Relaxed structures: amorphous SiO2/HfO2 with an oxide layer of 50% Ac and 50% Ce

Each slab has the added oxide between SiO2 below and HfO2 above. Learned potentials melted, quenched and relaxed it. DFT then relaxed only its middle, for up to 12 steps.

A slab (Ac4Ce4Hf24O110Si24), relaxed in r2SCAN:
166
Lattice="10.5 0 0 0 10.5 0 0 0 30" pbc="T T F"
O 6.88 1.986 5.506
O 9.453 3.037 5.495
O 0.9 5.006 5.599
O 8.8 5.603 5.72
O 7.811 8.13 5.741
O 8.746 0.333 5.879
O 3.539 5.602 5.897
O 6.226 5.941 5.999
Si 8.409 1.913 6.082
Si 9.922 4.499 6.115
O 1.839 7.519 6.11
O 4.389 0.881 6.158
O 4.967 3.49 6.205
Si 7.684 6.596 6.342
Si 5.539 1.998 6.428
Si 2.026 5.938 6.363
O 10.185 8.838 6.428
O 2.057 10.131 6.41
Si 4.941 5.082 6.515
Si 8.664 9.329 6.489
Si 1.22 8.806 6.852
Si 3.386 0.126 7.199
O 8.416 2.32 7.653
O 10.035 4.465 7.744
O 3.985 9.291 7.885
O 5.978 1.661 7.974
O 1.813 5.718 7.964
O 7.998 6.759 7.957
O 8.048 9.364 8.009
O 4.933 5.23 8.119
O 3.024 1.074 8.443
O 1.68 3.224 8.541
O 1.264 8.725 8.474
Si 0.859 4.606 8.658
O 5.887 7.891 8.668
Si 7.259 2.281 8.768
Si 7.469 8.053 8.809
Si 4.512 8.521 9.187
O 6.709 3.708 9.339
Si 2.737 2.335 9.363
Si 5.214 4.365 9.435
O 4.083 3.202 9.685
O 3.298 7.62 9.733
Si 1.743 8.125 9.894
O 7.524 1.301 10.024
O 0.648 4.506 10.321
O 8.016 8.19 10.326
O 4.951 9.461 10.434
O 1.722 2.014 10.61
O 0.897 6.973 10.553
O 9.828 0.162 10.729
O 9.509 2.685 10.74
O 5.153 5.416 10.65
O 1.653 9.416 10.921
Si 0.542 3.014 11.021
Si 8.728 1.299 11.101
O 3.816 1.095 11.512
Si 0.373 9.944 11.733
Si 8.539 7.92 11.833
Si 4.521 10.166 11.807
O 8.739 6.326 12.05
Si 4.697 5.303 12.205
O 9.962 8.674 12.296
O 3.431 4.339 12.412
O 8.332 1.239 12.636
Ac 0.65 5.888 12.602
O 5.754 0.226 12.687
O 0.727 3.152 12.66
O 4.518 6.79 12.8
O 3.647 9.223 12.801
O 0.853 0.46 12.928
Ce 4.74 2.393 12.921
O 5.968 4.583 12.967
O 7.466 8.329 13.005
Si 1.214 1.887 13.662
Si 3.617 7.867 13.659
O 2.098 7.379 13.948
Ce 7.345 6.206 13.988
O 2.763 2.049 14.12
Ac 7.418 0.015 14.353
O 9.206 6.411 14.623
O 5.637 1.942 14.795
O 0.287 1.974 14.998
O 4.447 8.012 15.057
O 4.333 4.822 15.648
O 9.483 9.675 15.645
O 0.533 4.952 15.743
Ac 0.457 7.48 16.039
O 6.664 6.307 16.091
Ac 3.958 2.712 16.367
Hf 4.54 6.566 16.418
Hf 0.068 0.518 16.468
Hf 10.468 3.572 16.849
O 1.593 9.687 16.783
O 9.005 1.934 16.876
O 2.667 6.614 17.187
O 1.536 2.275 17.259
O 8.861 4.287 18.093
O 5.607 1.261 18.242
Ce 7.39 6.134 18.263
O 5.353 7.162 18.253
O 8.702 7.659 18.259
Ce 7.387 2.474 18.362
O 6.058 4.191 18.43
O 0.092 0.355 18.544
O 3.33 4.154 18.632
O 0.706 7.658 18.644
O 0.81 4.32 18.688
Hf 1.781 9.51 18.786
O 2.997 0.625 19.127
Hf 2.172 6.091 19.054
Hf 2.13 2.575 19.236
O 3.089 8.172 19.466
O 8.822 2.388 20.015
Hf 4.839 0.894 20.106
Hf 4.829 4.264 20.135
Hf 9.744 7.733 20.09
Hf 9.867 4.295 20.156
O 8.748 5.945 20.227
Hf 4.856 7.636 20.173
Hf 9.72 0.534 20.324
O 8.642 9.449 20.334
O 3.606 5.915 20.427
O 5.601 9.526 20.532
O 0.76 2.495 20.648
O 6.145 2.466 20.575
O 3.648 2.572 20.555
O 0.763 5.958 20.639
O 6.104 5.98 20.593
O 0.765 9.526 20.63
O 4.885 0.738 22.293
O 10.134 0.735 22.289
O 4.884 4.235 22.294
O 10.133 4.23 22.285
O 4.884 7.735 22.292
O 10.132 7.734 22.285
O 2.165 0.734 22.484
O 7.415 0.74 22.487
O 2.164 4.237 22.48
O 7.413 4.237 22.487
O 2.163 7.735 22.485
O 7.413 7.739 22.492
Hf 1.049 2.485 22.766
Hf 6.299 2.488 22.776
Hf 1.051 5.983 22.767
Hf 6.301 5.987 22.777
Hf 1.051 9.485 22.769
Hf 6.302 9.489 22.775
Hf 3.637 0.735 23.876
Hf 8.888 0.737 23.876
Hf 3.635 4.235 23.876
Hf 8.889 4.235 23.874
Hf 3.637 7.734 23.877
Hf 8.891 7.735 23.877
O 10.187 2.486 24.245
O 10.187 5.983 24.242
O 4.935 9.484 24.249
O 10.187 9.48 24.245
O 2.492 2.487 24.292
O 4.935 2.485 24.253
O 7.743 2.488 24.301
O 2.492 5.985 24.298
O 4.935 5.986 24.252
O 7.745 5.986 24.303
O 2.493 9.486 24.299
O 7.745 9.491 24.302

A slab (Ac4Ce4Hf24O110Si24), relaxed in r2SCAN:
166
Lattice="10.5 0 0 0 10.5 0 0 0 30" pbc="T T F"
O 8.882 0.385 5.134
O 0.942 1.291 5.227
O 6.196 0.616 5.446
O 3.593 0.827 5.361
O 0.524 9.231 5.356
O 0.556 6.672 5.588
Si 10.387 0.167 5.714
O 7.774 2.646 5.927
O 2.601 3.229 5.869
Si 7.65 1.052 5.979
Si 2.325 1.642 5.97
O 9.667 4.363 6.085
O 2.803 8.039 6.093
Si 1.197 8.036 6.209
Si 4.857 0.524 6.344
O 7.023 5.058 6.349
O 5.389 7.23 6.276
Si 8.195 3.984 6.706
O 4.294 5.002 6.681
Si 0.125 5.529 6.654
Si 5.708 5.776 6.937
Si 4.173 8.086 6.953
O 4.696 9.592 7.046
Si 2.924 4.26 7.084
O 10.269 0.291 7.324
O 1.544 5.079 7.314
O 7.701 0.554 7.531
O 2.305 1.253 7.573
O 4.858 1.587 7.602
O 9.619 6.216 7.748
O 0.794 8.129 7.806
O 8.791 8.791 8.228
Si 8.999 10.402 8.234
O 8.339 3.732 8.302
O 3.883 7.493 8.447
Si 3.509 1.893 8.48
O 3.242 3.494 8.489
O 5.988 5.991 8.525
Si 9.894 7.629 8.485
Si 4.969 6.872 9.476
O 9.43 0.359 9.714
Si 8.144 3.868 9.916
O 3.633 1.467 10.015
O 10.052 7.185 10.043
O 5.743 8.097 10.216
O 1.689 9.357 10.257
O 6.787 4.439 10.502
O 9.482 4.584 10.493
O 4.104 6.024 10.544
O 7.003 10.459 10.494
O 8.038 2.338 10.598
O 1.478 5.334 10.72
Si 8.385 0.759 10.864
Si 10.43 5.834 10.89
Si 6.051 9.333 11.216
Ce 2.399 0.01 11.417
Ac 5.503 2.643 11.474
Si 2.817 5.825 11.528
O 4.858 10.218 11.859
O 0.945 1.579 12.168
O 8.799 0.555 12.38
O 2.343 7.089 12.378
O 3.397 4.627 12.535
O 10.105 6.215 12.451
O 6.784 8.737 12.546
O 5.889 4.165 13.271
Ce 10.116 1.821 13.644
Ac 7.554 6.491 13.635
Si 4.525 4.86 13.733
Hf 0.792 7.342 13.707
O 1.354 9.311 13.708
O 5.821 1.484 13.774
O 4.933 6.398 13.968
O 3.929 9.196 14.091
Hf 5.875 9.867 14.088
O 8.2 2.833 14.342
O 2.542 1.051 14.493
Si 2.58 9.934 14.547
O 9.577 7.714 14.688
Si 6.964 1.952 14.861
O 3.948 4.21 15.135
O 1.694 6.32 15.13
O 6.755 8.326 15.088
O 7.481 0.425 15.185
O 0.83 3.181 15.294
O 10.449 0.613 15.553
O 7.23 5.859 16.037
Ac 4.716 7.277 16.128
Hf 1.543 1.567 16.249
O 2.479 9.748 16.204
O 5.158 9.918 16.174
O 6.239 2.506 16.298
Ac 8.851 9.329 16.337
Hf 1.176 4.912 16.395
O 9.758 5.022 16.718
Hf 4.333 3.426 16.91
Si 3.87 10.289 17.007
Si 8.344 5.653 17.148
O 3.668 1.38 17.182
O 2.286 3.383 17.408
O 4.543 5.295 17.58
O 1.748 6.029 18.03
O 8.682 7.027 18.012
O 8.621 1.117 18.067
O 1.231 0.825 18.21
Hf 6.832 1.901 18.262
O 7.704 4.514 18.256
O 3.762 9.261 18.258
O 5.868 7.278 18.556
O 6.026 0.219 18.695
O 5.381 3.299 18.781
Hf 5.806 5.339 19.145
O 9.77 9.372 19.19
Hf 5.475 8.998 19.42
Ce 2.029 2.227 19.619
O 10.293 2.693 19.746
Ce 1.752 9.399 19.8
Hf 9.402 0.782 19.913
Hf 1.816 5.994 19.941
Hf 9.143 7.564 19.932
Hf 8.911 4.115 19.961
O 10.259 5.51 19.954
O 3.351 0.511 20.182
O 7.641 2.294 20.23
O 2.886 4.2 20.233
O 3.32 7.482 20.151
O 7.376 8.867 20.337
O 7.546 5.781 20.373
O 0.665 7.671 20.486
O 0.744 0.502 20.75
O 5.143 5.638 21.178
O 5.099 9.254 21.417
O 5.113 2.277 21.517
O 8.55 0.464 21.884
Hf 4.03 3.956 22.037
O 8.537 3.992 21.963
O 8.607 7.464 21.975
Hf 4.093 0.567 22.08
O 2.686 2.271 22.089
O 2.7 5.817 22.118
Hf 4.029 7.489 22.085
O 2.718 9.209 22.112
Hf 7.031 2.245 22.345
Hf 7.03 5.749 22.344
Hf 7.031 9.246 22.348
O 6.14 0.496 22.97
O 0.116 2.236 23.001
O 6.142 3.997 22.963
O 0.115 5.742 23.004
O 6.14 7.496 22.971
O 0.114 9.24 23.012
Hf 9.552 0.494 23.717
Hf 9.554 3.995 23.704
Hf 9.553 7.494 23.713
O 3.193 0.492 23.89
Hf 1.866 2.241 23.937
O 3.195 3.996 23.889
Hf 1.867 5.743 23.939
O 3.197 7.494 23.901
Hf 1.867 9.24 23.943
O 8.338 2.244 24.064
O 8.336 5.738 24.06
O 8.336 9.24 24.07
O 0.827 0.494 24.786
O 0.827 3.989 24.777
O 0.826 7.489 24.785

A slab (Ac4Ce4Hf24O110Si24), relaxed in r2SCAN:
166
Lattice="10.5 0 0 0 10.5 0 0 0 30" pbc="T T F"
O 8.595 2.858 5.392
O 0.786 3.398 5.568
O 10.207 0.818 5.656
O 5.875 2.416 5.713
O 2.65 5.409 5.731
O 3.262 2.797 5.867
O 3.583 8.041 5.94
O 1.741 9.798 5.932
Si 10.053 2.413 5.994
O 4.184 0.282 6.152
Si 7.246 3.088 6.293
Si 2.167 3.931 6.272
Si 4.482 1.883 6.397
O 9.866 8.601 6.351
O 5.073 6.066 6.504
Si 3.532 6.531 6.544
O 7.477 7.368 6.542
Si 3.209 9.513 6.528
Si 0.245 10.005 6.466
O 7.181 4.684 6.576
Si 6.567 6.095 7.079
Si 8.673 8.107 7.375
O 10.048 2.59 7.604
O 7.49 2.323 7.702
O 2.063 4.099 7.906
O 4.572 2.184 7.987
O 2.935 6.519 8.065
O 3.147 9.309 8.13
O 0.291 10.341 8.057
O 8.343 9.506 8.169
Si 8.811 2.454 8.624
O 8.938 7.068 8.644
O 6.499 6.269 8.7
Si 2.335 5.307 8.977
Si 9.527 10.202 9.066
O 5.314 8.502 9.158
Si 4.287 1.904 9.549
O 8.973 3.873 9.474
O 0.841 5.556 9.516
Si 4.021 9.403 9.499
O 9.053 1.157 9.595
O 4.637 0.352 9.802
Si 6.074 7.295 9.874
O 2.741 2.115 9.993
O 3.409 4.907 10.101
Si 8.939 7.551 10.193
O 9.733 9.023 10.24
Si 10.096 4.821 10.26
O 5.261 2.797 10.499
O 7.404 7.795 10.65
O 3.205 8.936 10.835
O 9.379 6.153 10.937
O 5.058 6.747 10.997
O 0.158 3.816 11.395
Si 3.957 5.668 11.431
Ce 1.775 2.108 11.877
Si 5.274 3.098 12.108
O 2.579 6.139 12.113
O 4.79 4.691 12.423
Si 3.178 9.438 12.417
O 2.089 0.129 12.533
O 6.724 2.948 12.717
O 3.928 2.435 12.792
O 4.669 9.81 12.912
O 7.903 9.253 13.215
O 9.528 1.169 13.255
Ac 9.052 3.607 13.321
O 0.301 7.129 13.3
Si 1.884 6.843 13.417
O 2.626 8.303 13.474
O 1.443 2.929 13.78
Si 8.653 0.024 13.917
O 8.221 5.957 13.914
Hf 5.996 9.145 14.232
O 5.114 7.394 14.367
Hf 9.213 7.647 14.439
O 7.34 0.717 14.736
O 2.29 5.97 14.714
Ce 3.254 3.686 14.775
O 9.585 9.69 14.987
Ce 6.42 5.825 15.098
O 7.341 3.494 15.261
O 7.389 7.976 15.535
O 5.147 1.963 15.649
Si 6.732 2.015 15.603
O 9.953 3.167 15.703
Ac 0.667 0.969 15.834
O 4.643 4.933 15.755
O 10.113 6.934 16.035
O 5.265 9.737 15.971
O 2.706 2.299 16.254
O 2.562 10.02 16.305
Ac 3.402 7.727 16.37
Hf 3.939 0.769 16.954
Hf 8.672 3.72 16.997
O 7.47 1.885 17.083
O 7.551 5.417 17.092
Si 10.366 6.664 17.584
Ac 7.094 9.338 17.685
O 10.133 5.074 17.984
O 1.357 7.208 18.026
O 10.308 0.485 18.059
O 4.984 6.581 18.107
O 5.571 0.714 18.383
O 9.39 7.615 18.495
O 4.349 9.075 18.454
O 5.703 3.769 18.718
O 3.119 1.298 18.777
Hf 6.541 5.571 18.844
O 8.632 3.118 18.977
Hf 6.764 2.044 19.195
O 6.927 7.645 19.493
O 7.962 0.422 19.639
O 1.701 4.05 19.571
Hf 9.896 0.517 19.905
Ce 3.639 4.167 19.956
Hf 10.113 4.175 19.973
Hf 1.499 7.679 20.024
Hf 4.634 7.694 19.951
Hf 4.144 0.218 20.055
O 8.265 5.455 20.104
O 2.984 6.391 20.08
Hf 8.711 7.328 20.352
O 2.811 9.09 20.41
O 5.323 2.053 20.645
O 5.402 5.739 20.629
O 0.166 6.118 20.64
O 10.438 9.092 20.58
O 0.069 2.285 20.651
O 5.522 9.356 20.749
O 4.149 0.536 22.296
O 9.4 0.542 22.29
O 4.146 4.04 22.293
O 9.394 4.042 22.291
O 4.148 7.54 22.296
O 9.397 7.533 22.293
O 1.425 0.535 22.491
O 6.677 0.536 22.482
O 1.423 4.036 22.496
O 6.673 4.036 22.483
O 1.425 7.53 22.494
O 6.674 7.537 22.484
Hf 0.31 2.285 22.777
Hf 5.559 2.285 22.774
Hf 0.309 5.783 22.783
Hf 5.559 5.786 22.773
Hf 0.312 9.283 22.776
Hf 5.558 9.287 22.777
Hf 2.896 0.533 23.881
Hf 8.146 0.536 23.873
Hf 2.897 4.034 23.882
Hf 8.143 4.035 23.874
Hf 2.896 7.532 23.883
Hf 8.144 7.535 23.875
O 4.189 2.285 24.247
O 9.437 2.288 24.246
O 4.192 5.786 24.25
O 9.438 9.289 24.243
O 1.748 2.284 24.308
O 6.996 2.286 24.3
O 1.749 5.783 24.314
O 6.997 5.786 24.299
O 9.438 5.785 24.255
O 1.748 9.282 24.306
O 4.19 9.288 24.253
O 6.997 9.286 24.301

A slab (Ac4Ce4Hf24O110Si24), relaxed in r2SCAN:
166
Lattice="10.5 0 0 0 10.5 0 0 0 30" pbc="T T F"
O 2.804 2.815 5.405
O 8.186 3.61 5.386
O 4.209 0.537 5.616
O 5.684 2.677 5.553
O 9.304 6.249 5.643
O 0.268 4.088 5.726
O 7.726 0.898 5.77
O 0.856 7.983 5.828
Si 4.201 2.12 5.978
O 6.186 9.282 6.049
Si 7.235 2.443 6.061
Si 9.264 4.665 6.06
O 3.549 8.567 6.136
O 8.827 8.846 6.069
Si 1.425 3.113 6.297
Si 9.853 7.605 6.379
Si 4.667 9.713 6.437
Si 7.643 9.903 6.462
O 0.707 1.694 6.691
Si 2.077 8.446 6.811
O 1.689 9.894 7.416
O 4.124 2.274 7.584
O 8.797 4.752 7.614
O 7.365 2.613 7.683
O 1.978 3.761 7.682
Si 0.971 0.713 7.973
O 2.145 7.383 8.044
O 10.065 7.369 8.005
O 4.688 10.034 8.025
O 7.71 10.076 8.073
Si 2.926 2.761 8.551
Si 7.881 3.848 8.601
O 10.11 0.345 8.736
O 1.993 1.491 8.981
Si 0.854 7.152 9.009
O 6.621 4.616 9.238
Si 8.653 10.411 9.321
Si 4.705 10.168 9.633
O 3.59 3.586 9.74
O 0.956 5.681 9.742
O 8.852 3.423 9.809
O 6.839 6.996 10.234
O 8.558 8.986 10.178
O 3.22 9.873 10.214
O 5.11 1.147 10.277
O 0.746 8.149 10.295
O 5.82 9.244 10.318
O 8.173 0.943 10.41
Si 6.577 5.484 10.597
Si 7.136 8.466 10.833
Si 3.92 4.128 11.206
O 5.114 5.224 11.241
Si 1.064 5.211 11.292
Si 8.884 3.775 11.376
O 7.88 5.098 11.559
O 10.459 4.098 11.683
Si 2.496 10.182 11.665
O 1.101 0.429 11.779
O 2.521 4.702 11.77
Si 4.99 1.389 11.868
Si 0.872 8.054 11.937
O 4.405 2.898 12.136
O 0.727 6.447 12.292
O 2.313 8.678 12.33
O 8.37 2.724 12.445
O 7.36 8.506 12.42
Ac 9.086 0.271 12.472
O 3.769 0.422 12.474
O 10.185 8.613 12.846
O 6.084 1.216 13.057
Ac 8.658 6.879 13.795
O 6.589 5.36 14.21
O 9.211 4.486 14.327
Ce 7.631 3.289 14.581
O 3.89 5.796 14.597
Ce 4.428 1.317 14.734
O 2.561 1.544 14.813
O 9.11 1.536 14.757
Si 5.24 5.037 15.031
Ac 0.756 3.148 15.058
O 5.239 3.387 15.061
O 8.308 9.249 15.746
O 8.299 6.527 16.203
Hf 8.972 0.503 16.494
O 2.421 4.372 16.501
Hf 3.223 6.307 16.453
O 4.855 0.163 16.587
O 5.299 5.55 16.622
O 1.484 7.272 16.626
O 10.449 4.534 16.808
O 4.36 8.1 16.927
O 7.287 1.33 17.017
O 0.143 1.649 16.967
O 7.39 4.103 16.988
Ce 7.02 8.009 17.054
O 2.289 9.757 17.227
Si 3.874 9.597 17.35
Hf 8.886 5.251 17.764
Ce 0.806 8.474 18.201
O 9.854 10.1 18.194
Hf 1.425 4.4 18.261
Hf 5.938 4.541 18.381
O 3.205 5.703 18.42
Hf 6.124 0.891 18.567
O 8.279 7.134 18.572
O 6.875 9.484 18.662
O 4.918 2.829 18.837
O 0.218 6.072 18.802
O 4.304 10.039 18.891
Hf 0.377 1.306 19.031
O 9.983 3.272 18.967
O 2.065 2.573 19.093
O 5.619 6.391 19.255
O 7.633 4.586 19.471
O 1.545 10.309 19.782
O 7.253 1.734 19.881
O 2.188 7.727 20.114
Hf 3.827 6.343 20.259
Hf 3.528 2.958 20.438
Hf 8.671 3.049 20.487
O 2.127 4.852 20.458
Ac 7.396 7.836 20.618
Hf 3.226 9.729 20.581
Hf 0.605 6.274 20.735
O 9.918 1.439 20.846
O 4.128 1.104 21.003
O 4.639 4.573 20.997
O 9.91 7.878 21.011
O 4.598 8.162 21.048
O 9.841 4.748 21.141
O 3.222 2.883 22.673
O 8.473 2.891 22.676
O 3.227 6.389 22.672
O 8.475 6.387 22.677
O 3.225 9.894 22.676
O 8.476 9.888 22.677
O 0.5 2.889 22.872
O 5.751 2.886 22.87
O 0.503 6.387 22.866
O 5.753 6.389 22.873
O 0.502 9.888 22.874
O 5.755 9.889 22.867
Hf 4.636 1.137 23.16
Hf 9.888 1.137 23.16
Hf 4.64 4.637 23.156
Hf 9.887 4.638 23.161
Hf 4.641 8.139 23.158
Hf 9.889 8.137 23.161
Hf 1.974 2.886 24.259
Hf 7.221 2.887 24.26
Hf 1.975 6.386 24.255
Hf 7.225 6.387 24.263
Hf 1.975 9.887 24.262
Hf 7.224 9.887 24.26
O 3.267 1.139 24.636
O 8.516 1.14 24.631
O 3.269 4.637 24.626
O 8.518 4.639 24.636
O 3.269 8.139 24.628
O 8.519 8.137 24.634
O 0.826 1.138 24.688
O 6.075 1.137 24.686
O 0.828 4.64 24.685
O 6.077 4.637 24.685
O 0.828 8.135 24.686
O 6.077 8.141 24.688

A slab (Ac4Ce4Hf24O110Si24), relaxed in r2SCAN:
166
Lattice="10.5 0 0 0 10.5 0 0 0 30" pbc="T T F"
O 7.322 1.73 5.489
O 6.641 9.567 5.569
O 9.236 10.458 5.597
O 0.609 8.67 5.714
O 7.77 4.581 5.807
O 7.495 7.1 5.755
Si 7.697 0.242 6.041
O 1.306 0.767 5.957
O 10.034 6.24 6.02
O 2.22 6.694 6.214
O 4.83 7.526 6.156
Si 6.352 8.117 6.301
Si 0.179 10.134 6.252
O 3.028 2.708 6.428
Si 7.357 3.101 6.395
Si 8.454 5.959 6.397
O 4.219 4.967 6.517
Si 0.727 7.261 6.514
Si 3.73 6.478 6.781
O 5.844 3.1 7.013
Si 1.938 1.7 7.129
Si 4.263 3.494 7.184
O 8.655 2.882 7.324
O 7.672 0.173 7.675
O 0.671 2.4 7.93
O 6.643 8.289 7.883
O 0.143 10.117 7.882
O 8.443 6.073 8.03
O 0.541 7.594 8.115
O 2.887 0.908 8.216
O 3.634 6.554 8.378
Si 9.725 2.888 8.511
Si 7.491 9.409 8.684
O 3.903 3.24 8.776
Si 0.024 8.908 8.963
O 10.012 4.357 9.146
O 8.916 8.784 9.151
Si 3.709 1.738 9.327
O 5.159 1.065 9.41
O 1.621 5.819 9.724
Si 8.205 5.81 9.682
O 9.132 2.057 9.772
Si 3.124 6.372 9.855
O 7.694 4.257 10.043
O 6.861 9.862 10.12
Si 0.295 5.185 10.289
O 0.766 9.149 10.35
O 9.579 6.239 10.522
O 7.133 6.713 10.544
O 3.05 7.835 10.618
Si 6.06 0.637 10.665
O 3.014 1.653 10.787
Si 8.167 2.894 10.813
O 3.973 5.428 10.805
O 6.959 1.873 11.174
Si 1.857 8.605 11.419
O 0.669 4.289 11.568
O 5.04 0.33 11.929
Si 3.424 0.73 12.05
O 2.508 9.91 12.146
O 8.965 3.085 12.212
Si 6.906 6.657 12.189
O 1.317 7.591 12.528
O 6.872 5.061 12.605
O 5.487 7.278 12.692
Ce 3.562 6.086 12.824
Si 10.258 3.913 12.882
O 7.972 7.47 13.134
O 3.401 1.482 13.459
O 4.546 4.15 13.509
O 9.762 5.252 13.606
O 0.416 2.799 13.845
Si 6.136 4.307 13.854
O 2.075 5.016 13.927
Ce 10.035 7.342 14.063
O 6.792 2.826 14.204
Hf 5.278 1.073 14.44
O 10.303 9.454 14.45
O 6.936 10.479 14.406
Ac 9.011 1.109 14.539
O 3.758 7.068 14.788
Ce 2.55 3.27 14.876
O 6.255 5.187 15.217
Ac 6.164 8.149 15.198
O 4.41 10.008 15.223
O 1.2 7.118 15.523
Ac 2.008 9.739 15.67
O 4.782 2.326 15.875
Si 2.706 6.686 15.981
O 1.971 1.713 16.082
O 3.017 5.23 16.65
O 8.479 1.983 16.692
Ce 6.889 3.52 16.653
O 8.535 4.887 16.728
O 8.145 8.3 16.653
O 3.065 7.884 17.024
Ac 3.628 1.639 18.091
O 2.013 10.001 18.163
O 5.228 3.72 18.267
O 6.584 1.474 18.414
O 10.358 6.925 18.356
O 5.09 6.978 18.428
O 10.28 3.224 18.496
Hf 9.283 5.089 18.49
Hf 8.833 8.383 18.452
O 4.758 10.057 18.51
O 9.639 10.347 18.521
Hf 3.895 5.237 18.587
Hf 8.717 1.716 18.805
Hf 3.47 8.565 18.907
O 7.84 3.739 19.065
O 2.603 3.844 19.154
O 7.955 6.491 19.234
O 2.661 6.572 19.423
O 7.252 8.897 19.609
Hf 0.819 10.344 19.901
Hf 6.106 0.027 19.984
O 2.027 1.436 19.991
Hf 6.223 7.055 20.049
Hf 6.198 3.123 20.064
Hf 0.994 3.156 20.093
Hf 0.875 7.028 20.135
O 5.18 5.139 20.43
O 10.447 5.124 20.44
O 2.053 8.768 20.362
O 7.506 1.52 20.549
O 10.08 1.589 20.503
O 4.817 1.661 20.498
O 10.03 8.58 20.473
O 4.87 8.592 20.568
O 0.795 3.364 22.178
O 6.043 3.369 22.171
O 0.797 6.87 22.176
O 6.045 6.865 22.169
O 0.796 10.366 22.181
O 6.045 10.366 22.171
O 3.514 3.367 22.363
O 8.769 3.368 22.37
O 3.519 6.867 22.37
O 8.767 6.87 22.365
O 3.518 10.37 22.363
O 8.771 10.367 22.371
Hf 4.634 1.619 22.65
Hf 9.886 1.618 22.662
Hf 4.631 5.116 22.652
Hf 9.882 5.12 22.656
Hf 4.634 8.619 22.65
Hf 9.886 8.617 22.661
Hf 2.048 3.365 23.76
Hf 7.295 3.367 23.757
Hf 2.048 6.867 23.761
Hf 7.295 6.866 23.756
Hf 2.053 10.366 23.762
Hf 7.298 10.365 23.757
O 0.753 1.618 24.138
O 6.002 1.62 24.124
O 0.75 5.121 24.129
O 5.998 5.118 24.128
O 0.756 8.616 24.136
O 6.002 8.618 24.125
O 3.197 1.617 24.179
O 8.443 1.617 24.183
O 3.192 5.113 24.181
O 8.44 5.12 24.18
O 3.198 8.62 24.18
O 8.444 8.615 24.184
